Relaxed surfaces of TiGe2O6 (C2/c)

Miller indices refer to the conventional cell with roughly a = 10.1 Å, b = 9.1 Å, c = 5.6 Å, beta = 108.4°. A slab's termination, or an adsorbate's site, needn't be the most stable one. Unless it was free, the lattice is the bulk crystal's, which may come from another functional.

A (110) slab with CO added as an adsorbate (CGe8O25Ti4), relaxed in r2SCAN with the first 27 atoms held:
38
Lattice="5.5538 0 0 1.6915 6.4607 0 0 0 27.0945" pbc="T T F"
O 3.14 0.701 6.001
O 3.743 3.814 6.196
Ti 4.026 5.615 6.73
Ge 3.35 2.231 6.892
O 2.438 6.297 7.222
O 1.81 2.458 7.717
O 4.587 1.973 8.114
Ge 0.613 1.29 8.22
O 4.868 5.612 8.299
O 0.87 0.77 9.888
O 3.381 3.89 9.936
O 6.173 3.853 9.929
Ge 4.792 4.89 9.883
Ge 2.001 3.878 10.979
O 4.748 6.121 11.145
Ti 1.397 0.647 11.601
O 2.002 2.377 11.862
O 1.985 5.34 11.966
O 5.261 1.121 12.629
O 5.243 4.084 12.732
Ti 5.848 5.813 12.994
O 2.498 0.339 13.449
Ge 5.244 2.583 13.615
Ge 2.453 1.571 14.712
O 1.073 2.608 14.665
O 3.864 2.571 14.658
O 6.376 5.69 14.706
O 2.418 0.861 16.307
O 2.673 4.483 16.406
Ge 6.641 5.154 16.357
O 5.453 3.983 16.872
O 4.826 0.129 17.385
Ge 3.888 4.221 17.644
Ti 3.25 0.826 17.898
O 3.484 2.664 18.365
O 4.059 5.73 18.562
C 4.167 0.604 20.223
O 4.622 0.416 21.233
